Relaxed structures: amorphous SiO2/HfO2 with an oxide layer of 75% U and 25% Sr

Each slab has the added oxide between SiO2 below and HfO2 above. Learned potentials melted, quenched and relaxed it. DFT then relaxed only its middle, for up to 12 steps.

A slab (Hf24O116Si24Sr2U6), relaxed in r2SCAN:
172
Lattice="10.5 0 0 0 10.5 0 0 0 30" pbc="T T F"
O 9.453 3.037 5.244
O 6.88 1.986 5.255
O 0.9 5.006 5.348
O 8.8 5.603 5.469
O 7.811 8.13 5.49
O 8.746 0.333 5.628
O 3.539 5.602 5.646
O 6.226 5.941 5.748
Si 8.409 1.913 5.831
O 4.389 0.881 5.907
Si 9.922 4.499 5.864
O 1.839 7.519 5.859
O 4.967 3.49 5.954
Si 2.026 5.938 6.112
Si 7.684 6.596 6.091
Si 5.539 1.998 6.178
O 10.185 8.838 6.177
Si 8.664 9.329 6.238
O 2.057 10.131 6.159
Si 4.941 5.082 6.264
Si 1.22 8.806 6.601
Si 3.386 0.126 6.949
O 8.416 2.32 7.402
O 10.035 4.465 7.493
O 3.985 9.291 7.634
O 5.978 1.661 7.723
O 1.813 5.718 7.713
O 7.998 6.759 7.706
O 8.048 9.364 7.758
O 4.933 5.23 7.868
O 3.024 1.074 8.192
O 1.264 8.725 8.223
O 1.68 3.224 8.29
Si 0.859 4.606 8.407
O 5.887 7.891 8.417
Si 7.259 2.281 8.517
Si 7.469 8.053 8.558
Si 4.512 8.521 8.935
Si 2.796 2.378 9.082
O 6.762 3.709 9.113
Si 5.253 4.344 9.174
O 4.179 3.157 9.265
O 10.255 0.092 9.648
O 7.802 1.292 9.671
O 3.659 7.364 9.662
Si 0.723 9.259 9.665
O 0.584 4.933 9.995
O 5.005 9.64 10.024
O 7.905 8.079 10.094
Si 9.22 1.099 10.432
O 5.1 5.267 10.468
O 10.454 8.082 10.477
O 2.072 9.607 10.504
O 2.248 2.046 10.562
O 9.812 2.612 10.622
Si 4.296 6.568 10.965
Si 9.043 7.659 11.168
O 9.018 6.068 11.456
Si 5.349 9.185 11.539
O 5.412 7.566 11.613
U 10.157 4.325 11.78
O 8.917 0.543 11.915
O 3.087 6.265 11.967
Si 2.509 9.685 12.042
Si 2.45 2.14 12.159
O 6.62 9.891 12.152
O 4.068 9.647 12.39
O 3.861 2.717 12.607
O 8.757 8.473 12.551
O 2.094 0.622 12.692
O 1.239 3.039 12.808
Si 8.094 9.953 12.799
O 1.792 8.596 12.98
O 9.006 3.54 13.14
O 5.68 5.081 13.187
O 0.445 5.418 13.409
O 6.638 2.223 13.624
Hf 2.147 6.642 13.659
O 10.364 10.285 13.929
U 4.945 3.82 14.186
O 2.856 4.714 14.346
O 7.897 10.497 14.322
U 8.088 2.182 14.792
Hf 1.324 3.608 14.935
O 3.468 7.277 14.9
U 1.303 10.018 14.927
O 1.744 1.653 15.169
O 0.781 7.748 15.212
O 4.39 2.431 15.291
O 6.924 3.665 15.639
O 9.828 2.663 15.69
O 5.076 5.567 16.044
O 2.842 10.061 16.027
O 0.611 5.133 16.135
U 9.901 6.7 16.317
O 8.727 8.115 16.317
Si 4.097 6.924 16.351
O 10.408 10.487 16.536
Sr 6.737 9.441 16.701
Hf 3.184 1.543 16.831
O 2.395 3.465 16.791
O 7.889 1.343 16.867
O 8.442 5.476 16.942
O 4.898 8.15 16.912
Hf 6.509 5.026 17.302
O 2.995 6.366 17.425
O 4.852 1.345 17.783
U 10.112 1.478 17.808
Hf 1.78 4.899 18.122
O 1.78 1.13 18.227
O 0.406 6.566 18.321
O 0.24 3.515 18.473
O 6.25 6.524 18.518
Hf 6.772 1.741 18.611
O 5.898 3.632 18.583
O 6.526 10.342 18.95
O 10.185 0.113 19.114
O 8.643 2.341 19.25
O 3.162 4.548 19.498
O 8.593 7.957 19.689
O 3.296 9.513 19.678
Sr 3.805 7.112 19.91
Hf 1.69 0.256 20.103
Hf 7.098 6.823 20.242
Hf 10.241 7.094 20.194
Hf 4.936 10.424 20.228
Hf 4.575 3.43 20.299
Hf 9.822 3.703 20.318
O 8.615 5.364 20.264
O 3.455 1.541 20.369
O 5.991 1.829 20.608
O 0.698 5.228 20.675
O 0.891 8.695 20.695
O 0.65 1.92 20.754
O 5.73 5.197 20.803
O 5.835 8.532 20.754
O 4.624 3.482 22.38
O 9.873 3.478 22.371
O 4.624 6.982 22.378
O 9.872 6.981 22.371
O 4.625 10.485 22.379
O 9.874 10.482 22.375
O 1.904 3.484 22.567
O 7.153 3.485 22.573
O 1.903 6.982 22.571
O 7.153 6.986 22.578
O 1.905 10.481 22.57
O 7.154 10.487 22.573
Hf 0.789 1.732 22.852
Hf 6.039 1.735 22.862
Hf 0.791 5.231 22.853
Hf 6.041 5.234 22.863
Hf 0.791 8.732 22.855
Hf 6.042 8.736 22.861
Hf 3.375 3.482 23.962
Hf 8.629 3.482 23.96
Hf 3.377 6.981 23.963
Hf 8.631 6.982 23.963
Hf 3.377 10.482 23.962
Hf 8.628 10.484 23.962
O 4.675 1.732 24.339
O 9.927 1.733 24.331
O 4.675 5.233 24.338
O 9.927 5.23 24.328
O 4.675 8.732 24.335
O 9.927 8.727 24.331
O 2.232 1.734 24.378
O 7.484 1.736 24.387
O 2.232 5.232 24.384
O 7.485 5.233 24.389
O 2.233 8.733 24.385
O 7.485 8.738 24.389

A slab (Hf24O116Si24Sr2U6), relaxed in r2SCAN:
172
Lattice="10.5 0 0 0 10.5 0 0 0 31" pbc="T T F"
O 8.882 0.385 5.434
O 0.942 1.291 5.528
O 6.196 0.616 5.747
O 3.593 0.827 5.661
O 0.524 9.231 5.657
O 0.556 6.672 5.889
Si 10.387 0.167 6.014
O 7.774 2.646 6.227
O 2.601 3.229 6.17
Si 7.65 1.052 6.28
Si 2.325 1.642 6.27
O 9.667 4.363 6.386
O 2.803 8.039 6.393
Si 1.197 8.036 6.51
Si 4.857 0.524 6.645
O 5.389 7.23 6.576
O 7.023 5.058 6.65
Si 8.195 3.984 7.006
O 4.294 5.002 6.981
Si 0.125 5.529 6.955
Si 5.708 5.776 7.238
Si 4.173 8.086 7.254
O 4.696 9.592 7.346
Si 2.924 4.26 7.385
O 10.269 0.291 7.625
O 1.544 5.079 7.615
O 7.701 0.554 7.832
O 2.305 1.253 7.874
O 4.858 1.587 7.903
O 9.619 6.216 8.049
O 0.794 8.129 8.107
O 8.791 8.791 8.529
Si 8.999 10.402 8.535
O 8.339 3.732 8.603
O 3.883 7.493 8.748
Si 3.509 1.893 8.78
O 3.242 3.494 8.79
O 5.988 5.991 8.826
Si 9.894 7.629 8.785
Si 4.928 6.77 9.782
O 9.31 0.351 10.016
Si 8.876 3.909 10.146
O 3.51 1.397 10.321
O 10.474 3.973 10.303
O 9.994 7.472 10.387
O 8.286 5.385 10.644
O 4.344 5.525 10.63
O 1.741 6.051 10.651
O 5.492 7.996 10.682
O 8.373 2.591 11.038
O 5.451 3.008 11.161
O 5.353 0.063 11.416
Si 9.055 1.151 11.419
Si 9.102 6.555 11.445
Sr 1.348 9.647 11.433
Si 4.69 1.564 11.5
Si 5.069 4.553 11.726
U 1.351 4.788 11.832
Si 4.912 9.03 11.813
O 0.057 1.243 11.984
O 8.226 7.763 12.186
O 3.396 8.75 12.215
O 8.175 0.05 12.305
O 6.154 5.496 12.449
O 10.014 5.817 12.522
O 3.783 4.184 12.682
O 4.125 1.7 13.001
Si 8.741 9.177 13.046
O 0.859 3.564 13.123
O 5.684 8.571 13.216
O 10.304 9.356 13.202
O 1.998 6.235 13.329
O 2.008 0.439 13.756
Si 4.061 3.072 13.919
U 6.633 7.027 14.025
U 0.464 1.209 14.221
O 9.318 1.917 14.326
O 4.502 6.203 14.369
O 7.743 5.693 14.485
U 3.061 7.361 14.531
O 8.116 8.708 14.479
O 5.485 3.31 14.613
O 2.81 3.205 14.876
O 1.771 8.493 14.951
Sr 9.727 4.463 15.102
O 9.904 6.875 15.815
O 5.869 7.886 15.923
O 0.243 10.498 16.117
O 0.606 2.758 16.215
O 1.998 5.772 16.183
O 7.855 3.152 16.311
U 9.593 8.468 16.645
U 6.162 3.714 16.682
Hf 2.392 3.656 16.809
O 2.865 1.597 16.9
O 7.052 5.63 16.941
O 4.355 4.298 17.021
O 3.64 7.523 17.096
O 8.403 9.63 17.251
Si 5.194 8.053 17.376
Si 2.164 6.791 17.474
O 1.047 7.931 17.634
Hf 0.723 1.241 17.659
O 5.597 1.953 17.886
O 5.07 9.608 17.88
Hf 3.905 0.762 18.308
O 9.512 1.152 18.552
O 1.637 2.96 18.656
O 2.376 5.809 18.713
O 6.014 7.53 18.721
O 8.969 7.504 18.704
O 9.197 4.649 18.847
Hf 7.647 5.877 18.814
O 1.989 10.48 18.805
O 6.421 4.23 19.051
O 6.815 0.624 19.809
O 3.94 2.122 19.823
Hf 5.977 2.503 19.867
Hf 5.936 9.331 19.95
O 4.15 10.209 20.234
Hf 9.009 0.755 20.383
O 10.425 9.753 20.495
Hf 9.532 7.9 20.614
Hf 2.089 9.469 20.612
O 10.489 2.229 20.727
Hf 2.079 2.757 20.653
Hf 9.575 4.032 20.658
Hf 2.446 6.041 20.702
O 1.009 7.535 20.849
O 3.63 7.74 20.765
O 7.898 2.645 20.91
O 3.571 4.344 20.89
O 8.2 6.053 20.92
O 7.86 9.193 20.884
O 0.978 4.588 21.028
O 2.21 0.805 21.471
O 5.506 2.467 21.958
O 5.562 9.428 22.026
O 5.555 5.997 22.111
Hf 4.103 0.736 22.451
O 8.902 0.703 22.566
O 8.939 4.244 22.632
O 9 7.761 22.621
O 3.117 2.605 22.731
Hf 4.538 4.271 22.717
Hf 4.534 7.703 22.728
O 3.071 9.375 22.698
O 3.102 6.035 22.754
Hf 7.447 2.487 22.985
Hf 7.446 5.99 22.985
Hf 7.447 9.488 22.988
O 6.557 0.738 23.61
O 0.532 2.478 23.642
O 6.559 4.238 23.603
O 0.531 5.984 23.644
O 6.556 7.738 23.612
O 0.531 9.482 23.653
Hf 9.971 4.236 24.345
Hf 9.969 0.736 24.358
Hf 9.969 7.736 24.354
O 3.609 0.734 24.531
O 3.611 4.238 24.53
O 3.613 7.736 24.541
Hf 2.283 2.483 24.578
Hf 2.284 5.985 24.58
Hf 2.284 9.482 24.584
O 8.755 2.486 24.705
O 8.753 5.98 24.7
O 8.752 9.482 24.711
O 1.244 0.736 25.427
O 1.244 4.231 25.418
O 1.242 7.731 25.425

A slab (Hf24O116Si24Sr2U6), relaxed in r2SCAN:
172
Lattice="10.5 0 0 0 10.5 0 0 0 30" pbc="T T F"
O 8.595 2.858 5.114
O 0.786 3.398 5.29
O 10.207 0.818 5.379
O 5.875 2.416 5.436
O 2.65 5.409 5.453
O 3.262 2.797 5.589
Si 10.053 2.413 5.717
O 3.583 8.041 5.663
O 1.741 9.798 5.655
O 4.184 0.282 5.875
Si 7.246 3.088 6.016
Si 2.167 3.931 5.994
Si 4.482 1.883 6.12
O 9.866 8.601 6.073
O 5.073 6.066 6.227
Si 0.245 10.005 6.189
O 7.181 4.684 6.298
Si 3.532 6.531 6.267
O 7.477 7.368 6.264
Si 3.209 9.513 6.25
Si 6.567 6.095 6.801
Si 8.673 8.107 7.097
O 10.048 2.59 7.327
O 7.49 2.323 7.425
O 2.063 4.099 7.628
O 4.572 2.184 7.709
O 2.935 6.519 7.787
O 0.291 10.341 7.779
O 3.147 9.309 7.852
O 8.343 9.506 7.892
Si 8.811 2.454 8.347
O 6.499 6.269 8.422
O 8.938 7.068 8.366
Si 2.335 5.307 8.699
Si 9.527 10.202 8.789
O 5.075 10.471 9.031
O 8.979 1.135 9.237
Si 4.597 1.521 9.168
Si 3.985 9.298 9.224
O 8.748 3.615 9.432
O 0.982 5.953 9.388
Si 7.726 6.79 9.405
O 3.096 1.646 9.802
O 3.171 4.694 9.93
O 4.56 7.955 9.906
O 9.868 9.4 10.126
O 5.535 2.098 10.317
O 7.598 8.101 10.336
O 8.313 5.778 10.49
O 3.016 9.745 10.49
Si 8.256 4.243 10.833
Si 0.823 6.54 10.89
Si 2.726 0.748 11.099
O 6.697 4.081 11.183
O 2.103 7.541 11.183
Si 8.96 8.539 11.2
O 10.037 7.27 11.42
O 1.196 0.886 11.547
Si 2.856 4.673 11.524
Si 6.136 2.667 11.681
O 1.315 5.29 11.874
U 3.877 7.898 11.968
O 9.068 3.722 12.144
O 7.354 1.734 12.212
O 2.784 3.224 12.17
O 3.874 5.75 12.175
O 3.673 0.743 12.419
O 8.549 9.168 12.554
O 5.352 8.545 12.752
O 5.24 2.997 12.986
Si 0.671 0.767 13.08
O 9.697 1.334 13.131
Si 8.563 2.477 13.112
O 0.693 9.729 13.536
O 2.857 7.49 13.909
U 3.587 2.304 13.959
O 1.644 1.611 14.103
Sr 7.348 10.213 14.16
U 1.698 5.97 14.378
O 0.109 7.35 14.549
O 8.051 2.63 14.584
O 3.009 4.343 14.677
Si 0.291 8.969 14.918
O 4.805 1.086 14.955
O 0.576 4.679 15.186
O 7.04 8.091 15.452
O 9.377 9.342 15.605
O 7.964 5.514 15.912
O 1.528 9.122 15.912
U 8.467 7.293 16.314
O 2.312 6.223 16.404
O 3.194 2.488 16.499
Sr 8.34 3.324 16.821
Hf 1.922 4.021 16.803
O 5.241 6.06 17.001
Hf 4.472 1.03 17.068
Hf 2.735 8.14 17.14
O 4.056 9.616 17.065
O 0.415 2.916 17.257
O 9.968 6.603 17.351
O 6.163 1.979 17.602
O 7.266 7.415 18.343
O 1.316 8.26 18.541
O 1.668 4.612 18.778
U 5.568 6.192 18.794
O 3.772 7.397 18.771
O 6.887 4.445 18.908
O 9.555 1.113 19.059
O 4.179 1.322 19.053
O 4.278 4.395 19.082
O 9.608 4.485 19.109
O 1.559 0.988 19.167
Hf 0.431 2.752 19.321
Hf 5.574 2.83 19.402
Hf 0.236 6.352 19.356
O 9.494 8.163 19.48
Hf 0.405 9.84 19.516
O 7.266 10.078 20.141
O 5.693 8.095 20.199
U 7.649 8.15 20.447
O 7.149 2.647 20.644
Hf 8.306 4.49 20.617
Hf 2.946 4.663 20.637
O 1.864 6.452 20.588
Hf 3.024 1.016 20.677
Hf 8.45 1.094 20.718
O 7.116 6.181 20.716
Hf 3.421 8.106 20.696
O 1.887 2.904 20.762
O 1.927 9.595 20.763
O 4.409 2.78 21.148
O 9.682 2.821 21.109
O 9.671 6.109 21.075
O 4.356 6.198 21.126
O 4.321 9.909 21.188
O 9.744 10.019 21.189
O 3.222 1.059 22.793
O 8.473 1.065 22.787
O 3.219 4.563 22.791
O 8.467 4.564 22.788
O 3.221 8.063 22.794
O 8.47 8.056 22.791
O 0.498 1.058 22.989
O 5.75 1.059 22.98
O 0.496 4.559 22.994
O 5.746 4.559 22.981
O 0.498 8.053 22.992
O 5.748 8.06 22.982
Hf 4.632 2.808 23.272
Hf 9.883 2.808 23.275
Hf 4.632 6.309 23.271
Hf 9.882 6.306 23.281
Hf 4.631 9.809 23.275
Hf 9.885 9.806 23.274
Hf 1.969 1.056 24.378
Hf 7.219 1.059 24.37
Hf 1.97 4.557 24.38
Hf 7.216 4.558 24.372
Hf 1.969 8.055 24.381
Hf 7.217 8.058 24.373
O 3.262 2.808 24.745
O 8.51 2.811 24.743
O 3.265 6.309 24.747
O 8.511 9.812 24.741
O 0.821 2.807 24.805
O 6.069 2.809 24.798
O 0.823 6.306 24.811
O 6.07 6.309 24.796
O 8.511 6.308 24.752
O 0.821 9.805 24.804
O 3.263 9.811 24.75
O 6.07 9.809 24.799

A slab (Hf24O116Si24Sr2U6), relaxed in r2SCAN:
172
Lattice="10.5 0 0 0 10.5 0 0 0 30" pbc="T T F"
O 2.804 2.815 5.201
O 8.186 3.61 5.183
O 5.684 2.677 5.349
O 4.209 0.537 5.412
O 9.304 6.249 5.439
O 0.268 4.088 5.522
O 7.726 0.898 5.567
O 0.856 7.983 5.624
Si 4.201 2.12 5.774
O 6.186 9.282 5.845
Si 7.235 2.443 5.857
Si 9.264 4.665 5.856
O 3.549 8.567 5.932
O 8.827 8.846 5.866
Si 1.425 3.113 6.093
Si 9.853 7.605 6.175
Si 4.667 9.713 6.233
Si 7.643 9.903 6.258
O 0.707 1.694 6.487
Si 2.077 8.446 6.608
O 1.689 9.894 7.212
O 4.124 2.274 7.38
O 8.797 4.752 7.411
O 7.365 2.613 7.479
O 1.978 3.761 7.478
Si 0.971 0.713 7.77
O 2.145 7.383 7.84
O 10.065 7.369 7.802
O 4.688 10.034 7.822
O 7.71 10.076 7.869
Si 2.926 2.761 8.347
Si 7.881 3.848 8.397
O 10.11 0.345 8.533
Si 6.162 10.188 8.655
O 1.993 1.491 8.777
Si 0.854 7.152 8.805
O 5.827 1.171 9.266
O 9.024 2.85 9.275
O 7.027 4.634 9.487
O 0.807 5.762 9.617
Si 9.299 1.286 9.71
O 3.534 3.39 9.705
O 6.403 9.074 9.812
O 0.944 8.36 9.895
O 7.889 0.888 10.497
O 7.566 6.898 10.637
Si 6.339 1.302 10.804
O 10.272 0.81 10.944
Si 6.998 5.427 10.925
Si 7.193 8.421 11.088
Si 2.972 3.076 11.203
Si 1.116 5.537 11.204
O 2.827 1.466 11.334
O 1.687 4.04 11.375
Si 1.667 8.427 11.352
O 3.034 9.31 11.367
O 8.593 9.137 11.522
O 5.276 0.316 11.562
O 5.561 5.329 11.636
O 6.315 2.622 11.718
O 1.965 6.847 11.714
Si 3.689 0.202 11.891
Si 9.809 10.127 11.984
O 10.275 5.515 12.078
O 7.874 4.723 12.154
O 6.168 8.332 12.341
O 0.592 9.174 12.314
O 3.884 3.48 12.464
Si 9.257 4.758 13.045
O 9.423 0.467 13.319
U 5.717 3.925 13.303
O 9.567 3.204 13.435
O 3.664 0.291 13.515
O 1.186 1.808 13.992
Si 10.06 1.766 14.045
O 3.784 7.894 14.142
U 5.631 7.865 14.347
O 5.668 5.589 14.365
O 9.056 5.554 14.416
O 6.756 2.841 14.648
O 7.398 7.872 14.662
O 4.086 3.129 15.048
O 0.736 7.477 15.044
U 2.945 1.454 15.08
O 9.548 1.668 15.581
O 2.074 10.001 15.695
U 9.634 7.124 16.018
O 4.585 0.764 16.057
O 9.273 9.099 16.079
Sr 8.699 3.903 16.21
U 2.575 8.264 16.238
O 4.967 8.439 16.351
O 2.953 6.528 16.508
O 6.97 0.089 16.642
Hf 6.179 2.054 16.671
O 2.096 2.171 16.783
O 0.134 5.275 16.846
O 8.047 6.484 16.904
Hf 8.968 0.346 17.039
O 6.069 4.021 17.03
Sr 3.453 4.317 17.249
O 0.922 8.142 17.532
Hf 5.347 9.921 17.791
O 0.315 0.215 17.929
O 8.051 2.066 17.889
O 5.291 1.508 18.348
O 3.425 9.556 18.359
Hf 6.576 5.362 18.47
O 8.557 4.67 18.71
O 4.645 5.857 18.744
Hf 1.545 1.68 18.758
Hf 0.156 4.96 18.788
O 8.774 9.623 18.863
O 0.052 2.914 19.025
O 3.172 2.699 19.211
O 9.993 6.855 19.155
O 1.987 5.369 19.335
U 0.198 9.009 19.408
O 6.074 9.518 19.527
O 6.56 3.826 19.829
O 6.98 6.814 19.789
Hf 8.406 2.8 20.005
O 1.568 0.164 20.123
Hf 4.951 2.547 20.206
O 1.711 8.131 20.2
Hf 3.503 6.07 20.365
Hf 3.357 9.65 20.441
O 6.852 1.455 20.526
Hf 8.618 6.358 20.569
Hf 7.675 10.161 20.618
O 9.286 0.954 20.803
O 4.276 0.826 21.006
O 4.302 4.408 21.026
O 9.46 4.491 20.955
O 4.197 7.92 20.982
O 9.292 8.264 21.032
O 2.944 2.731 22.623
O 8.195 2.739 22.626
O 2.95 6.237 22.622
O 8.198 6.236 22.628
O 2.948 9.742 22.627
O 8.199 9.736 22.627
O 0.223 2.737 22.823
O 5.473 2.734 22.82
O 0.225 6.235 22.816
O 5.475 6.237 22.824
O 0.225 9.736 22.825
O 5.477 9.736 22.818
Hf 4.358 0.985 23.11
Hf 9.611 0.985 23.111
Hf 4.362 4.485 23.106
Hf 9.609 4.486 23.111
Hf 4.363 7.987 23.108
Hf 9.611 7.985 23.111
Hf 1.696 2.734 24.21
Hf 6.944 2.735 24.21
Hf 1.697 6.234 24.206
Hf 6.948 6.235 24.214
Hf 1.697 9.735 24.212
Hf 6.946 9.736 24.21
O 0.548 0.986 24.638
O 2.99 0.987 24.586
O 5.797 0.985 24.637
O 8.238 0.988 24.581
O 0.55 4.488 24.636
O 2.991 4.485 24.576
O 5.799 4.485 24.635
O 8.241 4.487 24.586
O 0.55 7.983 24.637
O 2.991 7.987 24.578
O 5.8 7.989 24.638
O 8.241 7.985 24.584

A slab (Hf24O116Si24Sr2U6), relaxed in r2SCAN:
172
Lattice="10.5 0 0 0 10.5 0 0 0 30" pbc="T T F"
O 7.322 1.73 5.201
O 6.641 9.567 5.281
O 9.236 10.458 5.31
O 0.609 8.67 5.426
O 7.77 4.581 5.519
O 7.495 7.1 5.467
O 1.306 0.767 5.67
O 10.034 6.24 5.733
Si 7.697 0.242 5.754
O 2.22 6.694 5.927
O 4.83 7.526 5.869
Si 6.352 8.117 6.013
Si 0.179 10.134 5.965
O 3.028 2.708 6.14
Si 7.357 3.101 6.108
Si 8.454 5.959 6.109
O 4.219 4.967 6.229
Si 0.727 7.261 6.227
Si 3.73 6.478 6.493
O 5.844 3.1 6.725
Si 1.938 1.7 6.842
Si 4.263 3.494 6.896
O 8.655 2.882 7.036
O 7.672 0.173 7.388
O 0.671 2.4 7.643
O 6.643 8.289 7.596
O 0.143 10.117 7.595
O 8.443 6.073 7.742
O 0.541 7.594 7.827
O 2.887 0.908 7.928
O 3.634 6.554 8.091
Si 9.725 2.888 8.224
Si 7.491 9.409 8.397
O 3.903 3.24 8.488
Si 0.024 8.908 8.675
O 10.012 4.357 8.858
O 8.902 8.839 8.927
Si 3.359 1.864 9.145
Si 8.815 5.429 9.196
O 4.129 8.713 9.414
O 9.767 1.93 9.566
Si 4.029 7.081 9.559
O 6.541 9.884 9.626
O 7.464 4.76 9.794
O 4.418 0.943 9.948
O 5.477 6.467 9.942
O 2.121 2.336 10.053
O 0.811 9.045 10.074
Si 4.989 9.91 10.079
O 9.33 6.374 10.43
Si 0.576 2.098 10.566
Si 6.145 5.177 10.678
O 2.955 6.578 10.669
O 5.274 3.953 11.075
O 0.794 0.773 11.417
O 0.326 3.375 11.506
O 4.842 9.64 11.649
Si 0.536 9.71 11.565
O 9.411 9.566 11.747
Si 9.694 6.27 12.011
Si 2.4 6.131 12.134
O 6.653 5.893 12.155
O 0.778 6.402 12.161
Sr 4.059 2.69 12.564
O 2.544 4.625 12.649
O 1.426 9.215 12.817
O 9.164 4.972 12.877
O 8.949 7.393 12.946
Si 8.598 8.98 12.998
O 6.992 9.091 12.976
Si 5.562 9.834 13.05
O 3.112 7.081 13.254
O 9.619 1.909 13.448
O 5.712 0.877 13.471
U 0.57 3.589 13.55
O 1.936 2.295 13.785
U 7.191 5.399 13.997
O 4.481 9.238 14.123
O 9.148 9.759 14.32
Si 9.349 0.876 14.618
O 5.536 3.442 14.566
U 2.619 8.546 14.611
O 5.407 5.986 14.892
O 1.148 7.563 15.134
O 7.864 1.352 15.204
O 7.613 7.122 15.225
O 0.27 4.227 15.279
O 7.96 4.49 15.44
U 5.967 1.41 15.606
O 10.469 0.993 15.732
O 4.187 1.365 15.871
O 6.197 9.631 16.23
Hf 4.899 4.5 16.254
O 3.824 8.004 16.341
Sr 9.679 7.467 16.539
O 3.028 4.981 16.616
O 2.096 9.775 16.564
U 6.063 7.716 16.659
O 6.148 3.003 17.007
Hf 1.072 0.799 17.333
O 5.901 5.844 17.366
O 8.576 1.946 17.593
O 2.349 2.365 17.576
U 8.402 3.701 17.744
O 7.689 7.94 17.936
O 8.543 5.513 18.046
Hf 2.207 4.278 18.231
Hf 3.342 9.17 18.189
O 0.1 3.737 18.438
O 10.179 0.046 18.475
O 5.033 8.036 18.551
O 4.789 0.245 18.76
O 4.218 3.778 18.831
O 10.187 7.378 18.852
O 2.252 0.21 19.016
Hf 3.447 1.793 19.295
O 2.409 7.998 19.428
O 7.319 3.498 19.518
Hf 8.316 7.236 19.767
O 7.674 0.599 19.918
O 1.636 5.422 19.85
Hf 9.519 0.268 20.244
O 2.013 2.874 20.176
O 6.772 5.967 20.186
Hf 5.925 0.002 20.442
Hf 5.644 4.061 20.359
Hf 0.867 7.215 20.361
O 6.924 8.607 20.445
Hf 0.301 3.855 20.488
Hf 5.258 7.344 20.452
O 4.854 2.033 20.824
O 9.783 2.152 20.929
O 9.716 5.695 20.899
O 9.674 8.824 20.902
O 4.375 5.584 20.96
O 4.433 9.133 20.991
O 0.469 0.323 22.582
O 5.718 0.323 22.571
O 0.468 3.821 22.578
O 5.716 3.826 22.571
O 0.469 7.327 22.577
O 5.717 7.322 22.569
O 3.19 0.327 22.764
O 8.443 0.324 22.771
O 3.187 3.824 22.763
O 8.442 3.825 22.771
O 3.191 7.324 22.771
O 8.44 7.327 22.766
Hf 4.307 2.076 23.05
Hf 9.559 2.075 23.063
Hf 4.304 5.573 23.053
Hf 9.555 5.577 23.056
Hf 4.307 9.076 23.051
Hf 9.559 9.074 23.062
Hf 1.725 0.323 24.163
Hf 6.971 0.323 24.157
Hf 1.72 3.822 24.161
Hf 6.968 3.824 24.157
Hf 1.72 7.324 24.162
Hf 6.968 7.324 24.156
O 0.426 2.075 24.539
O 5.674 2.077 24.524
O 0.423 5.578 24.529
O 5.67 5.575 24.528
O 0.429 9.073 24.537
O 5.675 9.075 24.525
O 2.87 2.074 24.58
O 8.115 2.074 24.584
O 2.865 5.57 24.581
O 8.113 5.577 24.581
O 2.871 9.077 24.58
O 8.117 9.072 24.584
